Relaxed point defects in BaInScSe4 (Pnma)

Each is one defect in a periodic cell, named by the atoms that it adds and removes. Nearby atoms may have rearranged, and its site needn't be the most stable one. Unless it was free, the lattice is the bulk crystal's, which may come from another functional.

One interstitial In atom (Ba12In13Sc12Se48, charge +1), loosely relaxed in r2SCAN+rVV10:
85
Lattice="0 -12.1688 0 -12.4741 0 0 0 0 -14.5" pbc="T T T"
Se -4.621 -11.119 -14.195
Se -4.767 -7.087 -14.152
Se -4.574 -3.074 -14.204
In -9.497 -1.247 -13.663
Se -1.164 -11.047 -13.46
Se -1.045 -7.086 -13.407
Se -1.054 -3.053 -13.403
In -7.025 -11.053 -13.086
In -7.29 -7.114 -13.086
In -6.89 -3.234 -12.979
Sc -11.759 -9.088 -12.921
Sc -11.729 -5.107 -12.883
Sc -12.069 -0.862 -12.918
Se -9.971 -7.127 -12.269
Se -10.044 -11.051 -12.195
Ba -3.293 -1.011 -12.055
Ba -3.278 -9.077 -12.039
Ba -3.221 -5.098 -12.039
Se -9.925 -3.337 -12.039
Se -6.696 -1.032 -11.444
Se -6.596 -9.105 -11.326
Se -6.533 -5.188 -11.281
Se -0.366 -9.133 -10.405
Se -0.35 -5.094 -10.382
Se -0.402 -1.014 -10.382
Ba -9.501 -9.125 -9.626
Ba -9.549 -1.046 -9.645
Se -3.762 -11.171 -9.461
Ba -9.46 -5.146 -9.531
Se -3.758 -3.043 -9.461
Se -3.732 -7.116 -9.407
Sc -5.488 -9.158 -8.785
Sc -5.458 -5.083 -8.763
Sc -5.508 -1.019 -8.786
In -1.018 -11.152 -8.682
In -1.022 -7.117 -8.693
In -1.029 -3.067 -8.681
Se -7.276 -11.185 -8.38
Se -7.234 -7.13 -8.35
Se -7.253 -3.046 -8.377
Se -10.983 -11.165 -7.601
Se -10.996 -7.128 -7.57
Se -10.994 -3.058 -7.596
Se -1.548 -9.135 -6.89
Se -1.546 -5.085 -6.889
Se -1.538 -1.023 -6.889
Se -5.231 -9.134 -6.16
Se -5.221 -1.018 -6.168
Se -5.233 -5.086 -6.142
In -11.514 -9.131 -5.79
In -11.518 -5.082 -5.785
In -11.502 -1.022 -5.804
Sc -6.993 -11.158 -5.722
Sc -7.004 -7.114 -5.714
Sc -6.985 -3.052 -5.726
Se -8.756 -9.125 -5.071
Se -8.757 -5.078 -5.09
Se -8.754 -1.017 -5.093
Ba -3.008 -11.146 -4.864
Ba -2.998 -3.061 -4.859
Ba -3.012 -7.103 -4.837
Se -12.158 -11.139 -4.101
Se -12.147 -7.099 -4.065
Se -12.156 -3.058 -4.086
Se -5.896 -11.128 -3.203
Se -5.934 -7.101 -3.185
Se -5.886 -3.065 -3.205
Ba -9.256 -11.124 -2.518
Ba -9.245 -3.059 -2.543
Ba -9.24 -7.081 -2.426
Se -2.415 -1.01 -2.291
Se -2.517 -9.096 -2.244
Se -2.505 -5.084 -2.228
Sc -0.755 -11.061 -1.592
Sc -0.743 -7.086 -1.551
Sc -0.75 -3.118 -1.551
In -4.956 -1.003 -1.613
In -5.234 -9.1 -1.487
In -5.244 -5.093 -1.496
Se -11.553 -0.99 -1.191
Se -11.439 -9.113 -1.079
Se -11.427 -5.061 -1.055
Se -7.508 -0.981 -0.649
Se -7.758 -9.157 -0.377
Se -7.745 -4.995 -0.342

Se in place of one In atom (Ba12In11Sc12Se49, charge +1), loosely relaxed in r2SCAN+rVV10:
84
Lattice="0 -12.1688 0 -12.4741 0 0 0 0 -14.5" pbc="T T T"
Se -4.741 -7.112 -14.135
Se -4.74 -3.032 -14.141
Se -4.765 -11.149 -14.045
Se -1.055 -11.158 -13.41
Se -1.005 -7.094 -13.399
Se -1.002 -3.049 -13.404
Se -7.086 -11.154 -13.062
In -7.252 -7.079 -13.061
In -7.25 -3.053 -13.068
Sc -11.718 -9.142 -12.951
Sc -11.71 -5.073 -12.945
Sc -11.711 -1.002 -12.948
Se -9.974 -11.154 -12.31
Se -9.947 -7.108 -12.303
Se -9.944 -3.038 -12.303
Ba -3.224 -5.071 -12.083
Ba -3.198 -9.092 -12.038
Ba -3.197 -1.049 -12.043
Se -6.557 -9.169 -11.364
Se -6.547 -0.965 -11.371
Se -6.566 -5.062 -11.347
Se -0.312 -9.134 -10.41
Se -0.321 -5.072 -10.417
Se -0.308 -1.01 -10.413
Ba -9.477 -9.141 -9.675
Ba -9.471 -5.072 -9.667
Ba -9.475 -0.998 -9.679
Se -3.723 -3.042 -9.455
Se -3.703 -11.156 -9.447
Se -3.723 -7.102 -9.448
Sc -5.444 -9.153 -8.754
Sc -5.467 -5.066 -8.813
Sc -5.441 -0.987 -8.756
In -0.959 -11.158 -8.689
In -0.978 -7.097 -8.702
In -0.974 -3.043 -8.706
Se -7.229 -7.126 -8.4
Se -7.231 -3.014 -8.397
Se -7.237 -11.158 -8.333
Se -10.939 -11.152 -7.592
Se -10.951 -7.099 -7.603
Se -10.953 -3.04 -7.598
Se -1.524 -9.12 -6.897
Se -1.524 -5.065 -6.902
Se -1.523 -1.021 -6.899
Se -5.246 -5.07 -6.165
Se -5.232 -9.124 -6.122
Se -5.228 -1.016 -6.125
In -11.497 -9.119 -5.798
In -11.503 -5.073 -5.799
In -11.497 -1.008 -5.798
Sc -7.005 -11.161 -5.682
Sc -7.023 -7.097 -5.725
Sc -7.022 -3.048 -5.729
Se -8.771 -5.069 -5.056
Se -8.755 -9.127 -5.044
Se -8.756 -1.016 -5.041
Ba -2.997 -11.156 -4.833
Ba -3.01 -7.089 -4.83
Ba -3.01 -3.047 -4.83
Se -12.163 -11.147 -4.083
Se -12.162 -7.101 -4.078
Se -12.16 -3.036 -4.086
Se -5.939 -7.08 -3.187
Se -5.941 -3.072 -3.182
Se -5.895 -11.157 -3.139
Ba -9.266 -11.153 -2.431
Ba -9.261 -7.107 -2.433
Ba -9.258 -3.038 -2.433
Se -2.544 -9.138 -2.176
Se -2.531 -5.068 -2.196
Se -2.545 -1.004 -2.173
Sc -0.758 -11.157 -1.554
Sc -0.758 -3.05 -1.551
In -5.253 -9.076 -1.503
Sc -0.766 -7.091 -1.546
In -5.253 -1.068 -1.506
In -5.244 -5.077 -1.447
Se -11.472 -9.125 -1.102
Se -11.465 -5.072 -1.096
Se -11.468 -1.015 -1.1
Se -7.763 -5.072 -0.388
Se -7.721 -9.181 -0.33
Se -7.719 -0.962 -0.341

Ba in place of one In atom (Ba13In11Sc12Se48, charge -1), loosely relaxed in r2SCAN+rVV10:
84
Lattice="0 -12.1688 0 -12.4741 0 0 0 0 -14.5" pbc="T T T"
Se -4.481 -11.153 -14.324
Se -4.711 -7.09 -14.156
Se -4.711 -3.051 -14.157
Se -1.041 -11.154 -13.409
Se -1.041 -7.085 -13.398
Se -1.041 -3.055 -13.398
In -7.241 -7.054 -13.105
In -7.241 -3.083 -13.103
Ba -7.327 -11.155 -12.959
Sc -11.768 -9.124 -12.918
Sc -11.728 -5.071 -12.932
Sc -11.773 -1.012 -12.918
Se -9.963 -7.107 -12.292
Se -9.963 -3.035 -12.29
Ba -3.258 -9.122 -12.073
Ba -3.251 -5.071 -12.066
Ba -3.257 -1.018 -12.072
Se -10.268 -11.156 -12.034
Se -6.582 -5.068 -11.348
Se -6.457 -8.824 -11.191
Se -6.454 -1.315 -11.188
Se -0.374 -9.097 -10.39
Se -0.321 -5.071 -10.411
Se -0.373 -1.05 -10.39
Ba -9.465 -5.072 -9.68
Ba -9.461 -9.094 -9.625
Ba -9.459 -1.05 -9.625
Se -3.724 -11.157 -9.445
Se -3.69 -7.066 -9.415
Se -3.689 -3.08 -9.414
Sc -5.467 -9.075 -8.783
Sc -5.493 -5.072 -8.798
Sc -5.464 -1.07 -8.781
In -1.009 -11.158 -8.712
In -1.009 -7.089 -8.684
In -1.008 -3.054 -8.683
Se -7.227 -11.157 -8.374
Se -7.266 -7.062 -8.285
Se -7.265 -3.084 -8.284
Se -10.964 -11.154 -7.624
Se -10.968 -7.092 -7.608
Se -10.967 -3.051 -7.605
Se -1.512 -9.135 -6.873
Se -1.499 -5.07 -6.868
Se -1.515 -1.006 -6.871
Se -5.195 -5.072 -6.16
Se -5.215 -9.125 -6.133
Se -5.215 -1.017 -6.132
In -11.481 -9.133 -5.8
In -11.474 -5.072 -5.794
In -11.483 -1.003 -5.8
Sc -6.99 -11.158 -5.72
Sc -6.963 -7.094 -5.678
Sc -6.963 -3.049 -5.675
Se -8.751 -9.128 -5.067
Se -8.74 -5.069 -5.088
Se -8.753 -1.013 -5.069
Ba -3.001 -11.154 -4.823
Ba -2.991 -7.09 -4.835
Ba -2.992 -3.048 -4.837
Se -12.13 -11.151 -4.077
Se -12.157 -7.096 -4.091
Se -12.157 -3.04 -4.093
Se -5.914 -11.157 -3.206
Se -5.866 -7.076 -3.195
Se -5.864 -3.07 -3.194
Ba -9.282 -7.044 -2.51
Ba -9.284 -3.092 -2.509
Ba -9.231 -11.155 -2.436
Se -2.474 -9.1 -2.257
Se -2.478 -1.036 -2.258
Se -2.496 -5.066 -2.206
Sc -0.759 -11.155 -1.543
In -5.238 -9.126 -1.483
Sc -0.751 -7.1 -1.548
In -5.233 -5.073 -1.46
Sc -0.75 -3.034 -1.548
In -5.236 -1.017 -1.482
Se -11.451 -9.124 -1.075
Se -11.466 -5.067 -1.081
Se -11.449 -1.012 -1.073
Se -7.775 -8.936 -0.559
Se -7.773 -1.207 -0.56
Se -7.765 -5.07 -0.406

Sc in place of one Ba atom (Ba11In12Sc13Se48, charge +1), relaxed in r2SCAN+rVV10:
84
Lattice="0 -12.1688 0 -12.4741 0 0 0 0 -14.5" pbc="T T T"
Se -4.748 -11.155 -14.114
Se -4.731 -7.094 -14.141
Se -4.729 -3.046 -14.144
Se -0.992 -11.154 -13.419
Se -0.998 -7.091 -13.361
Se -0.997 -3.048 -13.363
In -7.262 -11.155 -13.088
In -7.229 -7.073 -13.065
In -7.227 -3.066 -13.068
Sc -11.701 -9.126 -12.994
Sc -11.7 -5.07 -12.951
Sc -11.701 -1.009 -12.995
Se -9.965 -11.154 -12.287
Se -9.946 -7.089 -12.29
Se -9.948 -3.053 -12.29
Ba -3.226 -9.121 -12.135
Ba -3.251 -5.07 -12.088
Ba -3.224 -1.017 -12.133
Se -6.571 -9.131 -11.351
Se -6.602 -5.067 -11.305
Se -6.57 -1.007 -11.349
Se -0.351 -9.095 -10.427
Se -0.354 -5.072 -10.389
Se -0.348 -1.054 -10.427
Ba -9.484 -9.107 -9.699
Ba -9.484 -1.034 -9.701
Ba -9.529 -5.071 -9.631
Se -3.755 -7.115 -9.466
Se -3.754 -3.028 -9.465
Se -3.769 -11.156 -9.384
Sc -5.611 -9.068 -8.871
Sc -5.609 -1.073 -8.869
In -0.63 -11.16 -8.799
Sc -5.497 -5.071 -8.795
In -1.073 -7.076 -8.689
In -1.072 -3.071 -8.688
Se -7.289 -11.156 -8.344
Se -7.294 -7.082 -8.3
Se -7.294 -3.06 -8.299
Se -11.055 -7.152 -7.581
Se -11.054 -2.99 -7.578
Se -10.799 -11.155 -7.54
Se -1.515 -9.272 -6.885
Se -1.516 -0.867 -6.885
Sc -3.367 -11.156 -6.817
Se -1.59 -5.072 -6.84
Se -5.14 -9.219 -6.208
Se -5.139 -0.92 -6.206
Se -5.177 -5.072 -6.142
In -11.552 -5.069 -5.793
Sc -6.984 -11.157 -5.651
In -11.406 -9.139 -5.702
Sc -6.974 -7.048 -5.652
Sc -6.977 -3.099 -5.654
In -11.405 -0.998 -5.701
Se -8.757 -5.072 -5.078
Se -8.682 -9.099 -5.023
Se -8.681 -1.042 -5.024
Ba -2.975 -7.246 -4.761
Ba -2.978 -2.896 -4.764
Se -12.079 -11.152 -4.083
Se -12.151 -7.1 -4.073
Se -12.151 -3.034 -4.075
Se -5.888 -11.156 -3.184
Se -5.902 -7.115 -3.179
Se -5.902 -3.032 -3.178
Ba -9.216 -11.153 -2.39
Ba -9.252 -7.092 -2.406
Ba -9.252 -3.044 -2.405
Se -2.51 -5.065 -2.226
Se -2.523 -9.109 -2.109
Se -2.524 -1.023 -2.117
Sc -0.84 -11.153 -1.626
In -5.231 -9.16 -1.476
Sc -0.788 -7.112 -1.512
In -5.194 -5.073 -1.468
Sc -0.787 -3.016 -1.514
In -5.232 -0.984 -1.477
Se -11.474 -9.127 -1.116
Se -11.476 -5.066 -1.09
Se -11.471 -1.005 -1.117
Se -7.748 -9.105 -0.357
Se -7.724 -5.07 -0.391
Se -7.749 -1.036 -0.358

In in place of one Ba atom (Ba11In13Sc12Se48, charge +1), relaxed in r2SCAN+rVV10:
84
Lattice="0 -12.1688 0 -12.4741 0 0 0 0 -14.5" pbc="T T T"
Se -4.752 -11.155 -14.12
Se -4.73 -7.097 -14.144
Se -4.729 -3.045 -14.145
Se -0.989 -11.154 -13.42
Se -0.996 -7.091 -13.357
Se -0.996 -3.05 -13.358
In -7.257 -11.155 -13.078
In -7.227 -7.074 -13.064
In -7.229 -3.067 -13.065
Sc -11.692 -9.128 -13
Sc -11.693 -1.009 -13
Sc -11.697 -5.073 -12.949
Se -9.962 -11.155 -12.286
Se -9.944 -7.086 -12.294
Se -9.946 -3.057 -12.293
Ba -3.224 -9.123 -12.138
Ba -3.258 -5.072 -12.096
Ba -3.223 -1.016 -12.138
Se -6.58 -9.121 -11.352
Se -6.579 -1.018 -11.352
Se -6.602 -5.068 -11.301
Se -0.326 -9.099 -10.45
Se -0.357 -5.074 -10.384
Se -0.326 -1.049 -10.447
Ba -9.472 -9.099 -9.702
Ba -9.471 -1.042 -9.703
Ba -9.525 -5.071 -9.623
Se -3.757 -7.117 -9.473
Se -3.759 -3.024 -9.474
Se -3.797 -11.154 -9.449
Sc -5.593 -9.097 -8.871
Sc -5.592 -1.037 -8.872
In -0.531 -11.158 -8.81
Sc -5.502 -5.071 -8.795
In -1.086 -7.084 -8.708
In -1.09 -3.065 -8.711
Se -7.28 -11.153 -8.332
Se -7.288 -7.087 -8.296
Se -7.287 -3.056 -8.295
Se -11.067 -7.149 -7.575
Se -11.072 -2.989 -7.572
Se -10.733 -11.154 -7.524
Se -1.473 -9.272 -6.915
Se -1.619 -5.071 -6.857
Se -1.476 -0.863 -6.912
In -3.359 -11.153 -6.799
Se -5.149 -9.219 -6.199
Se -5.151 -0.927 -6.203
Se -5.177 -5.072 -6.137
In -11.611 -5.069 -5.793
In -11.384 -9.133 -5.682
In -11.386 -0.999 -5.678
Sc -6.992 -11.16 -5.638
Sc -6.991 -7.012 -5.646
Sc -6.991 -3.131 -5.648
Se -8.768 -5.069 -5.08
Se -8.682 -9.092 -5.01
Se -8.684 -1.05 -5.008
Ba -2.973 -7.263 -4.76
Ba -2.976 -2.878 -4.762
Se -12.093 -11.149 -4.087
Se -12.155 -7.095 -4.064
Se -12.156 -3.038 -4.065
Se -5.893 -11.159 -3.18
Se -5.905 -7.106 -3.18
Se -5.905 -3.041 -3.178
Ba -9.223 -11.153 -2.379
Ba -9.257 -7.089 -2.392
Ba -9.256 -3.048 -2.389
Se -2.517 -5.066 -2.238
Se -2.531 -9.113 -2.102
Se -2.532 -1.02 -2.108
Sc -0.844 -11.153 -1.62
In -5.243 -9.157 -1.477
Sc -0.801 -7.111 -1.506
In -5.201 -5.073 -1.466
Sc -0.802 -3.018 -1.507
In -5.243 -0.989 -1.476
Se -11.48 -9.121 -1.125
Se -11.488 -5.066 -1.085
Se -11.478 -1.012 -1.126
Se -7.755 -9.109 -0.354
Se -7.73 -5.071 -0.387
Se -7.756 -1.033 -0.354
